Relaxed structures: amorphous Zr87Si7Al6 oxide

A learned potential made each cell by melting and quenching, and DFT then relaxed it at 0 K.

A cell of the glass, with its volume free (Al2O65Si2Zr29), relaxed in r2SCAN+rVV10:
98
Lattice="10.5008 0 0 0 10.5008 0 0 0 10.5008" pbc="T T T"
O 0.964 4.9 0.124
Zr 7.046 5.556 0.094
O 10.396 7.346 0.328
Zr 9.985 2.971 0.352
Zr 2.682 3.637 0.476
O 2.799 7.264 0.485
Zr 1.553 8.896 0.921
Si 10.489 5.841 0.989
O 8.352 9.734 0.968
O 5.461 6.675 1.113
O 6.609 3.84 1.189
O 9.241 4.74 1.336
O 6.045 1.169 1.368
Zr 6.703 8.423 1.42
O 2.525 0.221 1.559
O 4.071 2.562 1.567
O 9.735 1.489 1.71
O 1.173 3.075 1.93
O 4.668 8.91 1.863
O 7.763 6.722 2.098
O 2.902 5.056 2.212
Zr 4.437 0.356 2.29
Zr 3.85 6.845 2.361
O 0.267 9.682 2.374
O 0.359 6.144 2.582
Zr 1.117 1.168 2.734
O 2.251 8.055 2.762
Zr 6.162 2.925 2.886
Zr 8.789 10.463 2.899
O 6.887 9.697 3.203
Zr 8.901 5.838 3.516
Zr 1.489 4.418 3.605
O 7.576 1.599 3.799
O 4.932 1.491 3.91
O 4.911 4.074 3.986
O 10.023 4.133 4.044
O 7.467 4.248 3.967
O 9.237 8.798 4.078
O 2.138 2.42 4.199
O 4.73 6.815 4.236
Zr 0.889 8.541 4.177
O 10.089 1.087 4.256
O 1.933 10.348 4.264
O 4.777 9.576 4.874
O 7.757 6.627 4.992
Zr 6.414 0.169 5.146
Zr 8.829 2.799 5.077
Zr 6.007 5.516 5.138
O 10.431 6.774 5.158
Zr 3.903 2.813 5.33
O 2.369 4.831 5.343
O 2.272 7.658 5.536
Zr 1.102 0.872 5.835
Zr 9.011 8.043 6.038
Zr 4.131 8.18 6.049
O 0.149 9.452 6.146
O 0.044 2.625 6.176
O 7.872 1.329 6.342
O 5.093 1.384 6.354
O 7.267 9.155 6.368
O 5.002 4.169 6.517
O 8.012 3.95 6.691
O 5.547 6.757 6.709
Zr 1.549 6.158 6.823
O 2.647 2.096 6.863
O 2.65 9.987 6.975
O 0.051 4.966 7.289
O 8.301 6.861 7.625
O 4.905 9.153 7.822
O 0.546 0.902 7.881
Zr 0.981 3.115 7.939
Al 8.904 4.958 7.88
Zr 4.09 0.703 7.964
O 2.474 4.571 8.042
O 3.258 6.984 7.958
Zr 7.74 2.246 8.113
Zr 4.453 5.198 8.149
O 0.275 7.576 8.074
Zr 1.051 9.521 8.189
Zr 6.76 8.249 8.292
O 6.093 1.245 8.816
O 9.469 3.296 8.766
O 8.736 9.232 8.802
O 6.718 3.857 9.116
O 5.684 6.553 9.134
Al 9.337 7.332 9.286
O 3.709 1.955 9.485
O 8.903 5.571 9.54
O 2.646 9.431 9.594
Zr 4.135 8.009 9.722
O 8.689 1.27 9.796
O 1.21 2.517 9.932
O 4.347 4.434 10.068
O 5.831 9.076 10.072
Si 9.074 10.227 10.086
O 7.7 7.533 10.181
O 0.189 9.943 10.163
Zr 5.49 2.529 10.332

A cell of the glass, with its volume free (Al2O67Si3Zr29), relaxed in r2SCAN+rVV10:
101
Lattice="10.6913 0 0 0 10.6913 0 0 0 10.6913" pbc="T T T"
Zr 3.875 2.143 0.016
O 4.021 5.984 0.016
O 8.956 1.321 0.108
O 7.313 5.384 0.159
Zr 1.97 4.9 0.629
O 8.804 8.926 0.697
O 1.642 1.716 0.811
Zr 5.552 4.745 0.846
Zr 9.128 5.473 0.843
O 4.423 9.464 0.91
O 0.523 6.559 0.961
Zr 2.329 10.245 1.227
O 3.549 3.692 1.298
O 6.862 0.247 1.401
O 0.451 9.109 1.747
O 3.815 1.031 1.807
O 6.564 8.196 1.775
O 6.2 3.043 1.901
Zr 7.919 1.986 2.017
Si 8.153 8.247 2.039
Al 5.717 9.743 2.02
O 8.883 3.917 2.161
O 1.206 3.879 2.338
O 8.92 6.862 2.312
O 2.664 6.05 2.412
O 5.703 5.351 2.689
Zr 1.242 7.508 2.757
Zr 2.445 2.19 2.874
O 2.785 8.93 2.873
O 9.678 1.603 3.018
O 1.42 0.431 3.051
O 8.43 9.311 3.248
O 5.489 9.726 3.748
Zr 10.142 3.753 3.798
Zr 10.304 10.449 3.761
O 7.189 2.048 3.918
O 3.855 3.454 3.854
Zr 5.822 3.763 3.883
O 0.526 5.796 3.993
Zr 2.461 5.002 4.176
O 0.173 8.431 4.277
O 3.52 0.918 4.648
O 1.317 3.095 4.639
Zr 3.666 9.37 4.624
O 8.936 5.064 4.871
O 3.274 7.389 4.915
Zr 7.146 9.137 5.006
O 8.451 0.084 5.18
O 5.779 5.477 5.227
O 7.85 7.357 5.219
Zr 9.986 6.91 5.392
Al 7.961 1.872 5.539
O 9.571 2.678 5.498
O 0.212 0.328 5.613
O 3.293 5.032 5.941
O 6.803 3.249 5.958
O 5.202 8.743 6.019
Si 3.647 1.141 6.237
Zr 4.612 6.659 6.32
Zr 7.475 5.178 6.366
O 0.984 6.732 6.512
Zr 0.592 2.244 6.552
O 9.572 8.529 6.745
O 3.106 10.33 6.73
O 5.158 1.152 6.873
O 2.729 2.283 6.922
O 0.88 4.186 7.126
O 7.318 9.467 7.109
Zr 9.416 10.473 7.105
O 8.03 1.362 7.3
O 9.165 6.103 7.264
O 6.481 6.686 7.527
O 4.91 3.989 7.764
Zr 2.976 4.262 7.843
O 3.223 6.515 7.943
Zr 5.504 9.964 7.886
O 0.611 0.589 8.036
Si 1.6 6.846 7.969
Zr 6.458 2.665 8.143
O 7.938 4.085 8.179
Zr 8.162 7.732 8.187
O 10.207 2.627 8.407
Zr 10.088 4.629 8.517
O 1.024 8.259 8.549
O 3.983 8.825 8.57
Zr 2.14 9.988 8.634
O 9.146 9.574 9.043
O 1.225 5.716 9.099
O 6.306 0.695 9.166
O 6.457 8.755 9.496
O 3.276 0.475 9.721
O 2.519 3.434 9.681
O 9.352 6.819 9.738
Zr 0.136 1.684 10.108
O 5.555 3.042 10.065
Zr 4.343 7.942 10.338
O 0.764 10.352 10.302
Zr 7.676 10.367 10.281
O 10.476 4.103 10.54
Zr 10.683 8.358 10.517
O 2.366 8.47 10.648

A cell of the glass, with its volume free (Al2O67Si2Zr30), relaxed in r2SCAN+rVV10:
101
Lattice="10.6464 0 0 0 10.6464 0 0 0 10.6464" pbc="T T T"
O 8.876 0.092 0.121
Zr 6.957 1.359 0.257
Zr 2.318 10.561 0.373
Zr 3.8 2.851 0.47
Zr 4.889 6.488 0.454
Zr 7.312 8.749 0.648
O 2.819 6.366 0.707
Zr 0.914 7 0.651
O 8.328 2.568 0.817
Zr 10.175 1.553 0.86
Zr 9.234 4.52 0.859
O 4.122 0.8 1.07
O 5.759 2.913 1.488
O 1.339 1.099 1.588
O 5.377 8.156 1.636
O 6.757 10.621 1.793
O 2.848 9.312 1.994
O 10.381 3.241 2.06
O 2.898 3.576 2.132
O 7.751 4.704 2.103
O 0.016 5.641 2.211
O 8.499 8.492 2.232
O 5.317 5.466 2.267
Si 6.273 4.13 2.422
O 0.542 8.014 2.477
Zr 4.703 10.097 2.501
O 9.386 0.998 2.894
Zr 1.259 4.046 3.054
Zr 9.506 7.091 3.613
Zr 8.055 10.161 3.581
O 6.281 9.24 3.73
Zr 5.442 7.122 3.817
Zr 2.112 8.251 3.762
O 7.431 6.418 3.923
O 4.437 0.803 4.035
O 6.303 3.609 3.982
O 3.253 6.494 3.963
Si 9.919 1.788 4.248
O 0.847 2.214 4.201
O 4.042 8.852 4.202
O 8.909 8.736 4.748
O 8.924 2.866 4.927
O 1.339 4.899 4.909
O 1.505 9.913 4.933
O 6.955 0.722 5.022
O 0.51 7.524 5.04
O 3.492 3.079 5.112
O 9.451 5.603 5.125
Zr 2.404 1.132 5.234
O 9.705 0.513 5.323
Zr 5.338 2.252 5.348
Zr 7.594 4.826 5.298
O 5.288 5.619 5.314
Zr 3.266 5.099 5.613
O 6.124 7.887 5.649
Zr 5.388 9.77 5.598
Zr 10.432 9.211 6.08
O 4.047 0.496 6.407
O 6.955 3.131 6.441
Zr 0.315 5.835 6.603
Zr 8.301 1.475 6.718
O 2.507 6.652 6.819
O 1.718 1.468 6.957
O 4.26 8.694 7.089
Zr 5.406 6.88 7.235
O 7.054 5.479 7.335
O 6.408 10.607 7.345
O 4.89 2.409 7.423
O 9.852 7.483 7.356
O 1.691 4.307 7.521
O 4.42 4.934 7.53
O 9.944 2.33 7.587
O 8.931 10.178 7.624
O 9.616 4.94 7.835
O 0.983 9.428 7.75
O 6.952 7.866 8.051
Zr 2.634 8.313 8.266
Zr 6.045 3.717 8.428
Al 7.379 9.518 8.388
Zr 4.635 0.587 8.491
Zr 1.25 2.514 8.596
O 7.695 2.213 8.679
Al 9.077 3.449 8.733
Zr 8.437 6.504 8.791
Zr 2.886 5.303 8.958
O 1.478 6.772 9.15
O 4.235 7.024 9.123
Zr 10.211 9.76 9.299
O 3.469 9.747 9.404
O 2.973 1.554 9.539
O 7.909 4.559 9.65
O 8.612 8.535 9.652
O 0.575 0.782 9.775
O 5.434 2.089 9.756
O 6.419 10.133 9.812
O 10.288 3.215 10.029
O 2.204 3.799 10.067
O 4.746 4.573 10.101
O 9.799 6.268 10.473
O 6.834 6.899 10.528
O 0.964 8.931 10.537

A cell of the glass, with its volume free (Al2O65Si2Zr29), relaxed in r2SCAN+rVV10:
98
Lattice="10.5461 0 0 0 10.5461 0 0 0 10.5461" pbc="T T T"
O 3.905 6.458 0.03
O 6.429 8.183 0.139
O 2.263 4.547 0.224
O 9.165 3.373 0.363
O 4.034 0.153 0.569
O 5.658 3.607 0.636
Zr 0.402 8.568 0.777
O 2.379 8.94 0.826
Zr 0.294 4.5 0.881
Zr 4.352 8.669 0.911
Zr 5.462 1.623 1.006
O 0.663 6.637 1.14
Zr 7.933 7.267 1.107
Zr 4.07 4.711 1.224
Zr 9.359 1.496 1.341
Zr 2.207 0.849 1.428
Zr 7.52 4.187 1.503
O 6.063 5.817 1.552
O 7.343 2.033 1.722
O 0.733 2.424 1.817
O 0.322 10.5 1.824
O 8.987 5.625 1.867
O 3.49 2.478 2.023
O 9.204 8.473 2.384
O 5.894 10.087 2.433
O 4.275 7.638 2.75
O 0.692 4.725 2.919
O 9.098 3.135 2.975
O 7.061 7.508 2.991
O 0.988 8.343 3.041
O 3.012 10.211 3.014
O 4.08 4.988 3.209
O 8.721 0.523 3.309
Zr 10.439 6.539 3.342
O 5.491 2.028 3.484
O 6.802 4.255 3.509
Zr 7.48 9.334 3.7
Zr 5.747 6.243 3.818
Zr 10.472 9.897 3.879
Zr 4.702 0.169 3.974
Zr 0.399 2.996 3.962
Zr 2.782 8.085 4.022
Zr 7.556 2.401 4.101
Zr 3.965 3.235 4.28
O 0.938 1.033 4.468
O 1.656 6.474 4.565
O 9.235 6.396 4.843
O 2.067 3.773 5.002
O 8.992 9.022 5.036
O 3.55 1.444 5.116
O 6.644 0.488 5.185
O 6.327 8.374 5.195
O 4.098 6.872 5.299
O 3.833 9.401 5.275
O 9.485 2.675 5.408
O 1.156 9.114 5.534
O 6.699 5.809 5.678
O 4.547 4.136 6.025
Zr 2.258 0.221 6.137
O 6.95 2.819 6.11
Zr 2.676 5.587 6.132
Zr 8.043 7.407 6.173
Si 6.471 0.906 6.797
Al 6.428 4.451 6.764
Zr 4.773 8.288 6.899
O 1.447 6.755 7.224
Zr 8.953 2.675 7.307
O 5.107 1.621 7.378
Zr 0.22 8.435 7.511
O 6.011 9.977 7.542
O 0.641 0.032 7.628
O 9.392 6.786 7.575
O 8.81 9.125 7.622
O 3.279 9.715 7.553
O 7.831 1.067 7.717
O 2.44 1.725 7.687
O 8.16 4.44 7.727
O 6.534 7.429 7.796
O 3.925 6.706 7.912
O 2.488 4.545 7.988
Zr 4.01 3.247 8.113
O 5.568 4.599 8.374
O 0.005 2.47 8.451
Si 1.098 1.299 8.569
Al 9.001 5.616 8.809
Zr 4.432 0.191 8.954
Zr 2.033 6.204 9.23
O 1.02 8.086 9.311
Zr 7.815 9.751 9.257
Zr 5.669 6.564 9.351
O 4.554 8.713 9.38
O 0.057 5.327 9.493
O 4.161 2.201 9.768
O 6.259 0.501 10.001
O 1.543 0.882 10.045
O 7.682 5.844 10.004
O 9.006 0.435 10.268
O 9.047 8.345 10.297

A cell of the glass, with its volume free (Al2O67Si3Zr29), relaxed in r2SCAN+rVV10:
101
Lattice="10.7365 0 0 0 10.7365 0 0 0 10.7365" pbc="T T T"
O 7.05 5.74 0.01
Si 3.726 6.002 0.004
Zr 4.516 1.276 0.099
O 4.173 7.543 0.119
O 10.242 6.315 0.341
O 9.12 8.991 0.693
O 0.056 3.633 0.753
O 0.187 1.076 0.945
Zr 8.426 7.014 0.97
O 5.396 10.335 0.962
O 1.42 8.98 1.116
O 4.39 5.169 1.239
Zr 9.164 2.172 1.492
Zr 1.71 2.281 1.54
Zr 6.475 4.306 1.546
O 8.056 0.497 1.631
O 5.63 2.412 1.599
O 6.962 8.508 1.61
Zr 0.902 5.482 1.665
Zr 4.872 8.525 1.678
O 3.317 1.196 2.031
O 2.144 4.039 2.496
O 7.587 5.934 2.46
O 8.102 3.434 2.649
O 2.253 6.718 2.636
Zr 8.38 9.638 2.838
O 9.262 7.74 2.855
Zr 1.632 8.833 3.049
O 3.599 9.352 3.022
O 10.498 10.074 2.983
Zr 4.943 1.415 3.334
O 5.664 4.658 3.339
O 10.43 5.485 3.286
O 5.086 7.301 3.348
O 10.195 2.172 3.418
Zr 3.642 5.224 3.536
O 6.177 10.363 3.779
Si 9.982 6.855 4.02
O 4.119 3.049 4.326
Zr 6.737 6.263 4.328
O 6.702 2.156 4.467
O 0.492 7.775 4.526
Zr 8.739 3.248 4.625
Zr 10.545 0.463 4.676
O 1.679 10.201 4.748
O 8.626 10.27 4.681
Zr 4.748 9.033 4.843
O 4.093 0.477 4.986
O 8.856 6.593 5.13
O 2.339 5.169 5.225
O 6.604 8.06 5.281
O 7.37 4.549 5.384
O 4.928 5.653 5.376
O 3.157 7.912 5.542
O 1.328 1.936 5.597
Zr 7.029 0.484 5.671
Zr 5.538 3.589 5.742
Al 2.621 0.712 5.892
O 9.066 1.646 5.856
O 10.043 4.391 5.982
Zr 1.21 3.876 6.309
Zr 1.276 8.574 6.42
O 5.606 9.936 6.519
O 10.622 10.148 6.528
Al 9.318 5.977 6.816
Zr 3.533 6.235 6.903
O 6.283 1.985 6.957
O 3.991 3.988 7.045
O 10.73 7.062 7.009
O 2.499 10.164 7.186
Zr 6.869 8.57 7.353
O 8 10.291 7.354
O 7.845 6.742 7.52
O 5.209 7.272 7.64
O 2.962 1.696 7.754
Zr 9.685 0.577 7.902
O 1.965 5.147 7.853
O 6.617 4.376 8.015
O 2.301 7.594 7.957
O 8.916 2.452 8.323
O 0.849 3.127 8.405
Si 2.408 0.346 8.54
O 9.809 5.374 8.564
Zr 6.849 2.526 8.82
Zr 3.093 3.544 8.807
Zr 6.359 6.084 8.866
O 0.827 0.388 8.995
Zr 0.719 6.738 8.995
O 0.108 8.555 9.238
O 4.278 5.44 9.296
Zr 10.007 3.67 9.491
O 6.99 8.361 9.474
O 4.964 2.901 9.613
O 6.304 0.761 9.687
O 9.043 0.138 9.764
O 3.314 10.716 9.8
O 2.67 2.557 10.603
O 2.095 5.787 10.586
Zr 7.313 10.011 10.627
O 8.137 3.134 10.683
Zr 0.083 9.916 10.713

A cell of the glass, with its volume free (Al2O65Si2Zr29), relaxed in r2SCAN+rVV10:
98
Lattice="10.6116 0 0 0 10.6116 0 0 0 10.6116" pbc="T T T"
Zr 4.206 5.234 0.068
Zr 7.32 5.905 0.057
O 9.842 9.701 0.186
O 0.206 3.861 0.272
Zr 1.528 9.626 0.316
O 3.505 3.143 0.504
O 1.086 7.545 0.477
O 8.015 7.947 0.524
O 5.782 9.583 0.632
O 2.067 0.947 0.696
O 5.393 6.86 0.728
Zr 4.293 0.333 1.097
Zr 1.169 5.571 1.134
O 9.72 6.038 1.06
Zr 7.791 9.92 1.094
O 3.277 9.023 1.256
O 3.103 6.175 1.6
Si 3.628 3.224 2.119
O 4.961 4.167 2.099
O 7.334 5.641 2.064
O 6.725 1.057 2.225
O 9.438 0.885 2.273
O 0.715 9.53 2.442
Zr 4.142 7.665 2.461
O 2.212 3.876 2.579
O 3.868 1.753 2.731
Al 8.133 1.85 2.953
Zr 9.197 5.506 3.025
O 7.217 9.242 2.99
Si 0.015 0.212 3.196
O 0.775 6.002 3.158
O 7.99 3.533 3.282
O 4.356 9.986 3.336
Zr 6.17 4.75 3.646
O 9.322 7.463 3.619
O 1.168 1.249 3.669
O 5.533 6.797 3.742
O 2.915 7.387 4.026
Zr 0.732 8.033 4.003
Zr 6.121 0.185 4.122
O 10.15 4.163 4.387
Zr 7.332 7.755 4.42
Zr 2.933 0.587 4.517
Zr 1.52 4.308 4.495
O 9.909 10.104 4.475
O 4.21 4.645 4.617
O 7.822 5.637 4.64
O 7.947 1.317 4.69
O 1.937 9.52 4.95
O 4.758 1.286 5.284
O 6.409 3.612 5.434
O 6.545 9.45 5.436
O 2.415 2.686 5.597
Zr 8.496 3.546 5.632
Zr 4.095 6.554 5.638
Al 9.234 0.48 5.827
O 1.848 5.546 5.94
O 0.344 7.834 5.968
O 9.961 2.176 6.078
O 8.366 7.806 6.137
Zr 4.575 3.263 6.196
O 5.831 7.246 6.247
O 2.73 0.296 6.844
O 9.321 4.867 6.926
O 0.088 0.054 6.955
O 3.008 7.63 7.035
Zr 1.613 9.087 7.035
Zr 1.149 1.891 7.165
O 4.032 4.954 7.215
Zr 9.652 6.8 7.223
O 8.184 10.564 7.21
Zr 7.016 8.71 7.405
O 5.432 2.318 7.825
O 8.094 2.896 7.955
O 0.926 3.889 8.075
Zr 2.267 5.722 8.052
O 5.37 9.65 8.135
Zr 4.247 0.712 8.353
O 0.664 6.932 8.456
O 9.009 8.491 8.482
O 2.725 2.131 8.551
Zr 9.52 10.588 8.823
Zr 9.561 3.922 8.946
O 6.523 7.442 8.995
O 0.927 9.557 8.99
O 10.607 1.769 9.055
O 8.923 5.961 9.201
O 3.668 6.751 9.367
Zr 6.792 2.536 9.487
O 3.449 10.009 9.746
Zr 4.889 8.311 9.768
O 5.894 4.538 9.864
O 7.88 0.685 10.006
O 2.267 4.862 9.989
O 5.158 1.358 10.187
Zr 1.674 2.69 10.191
Zr 9.838 7.645 10.243
O 8.15 3.737 10.453
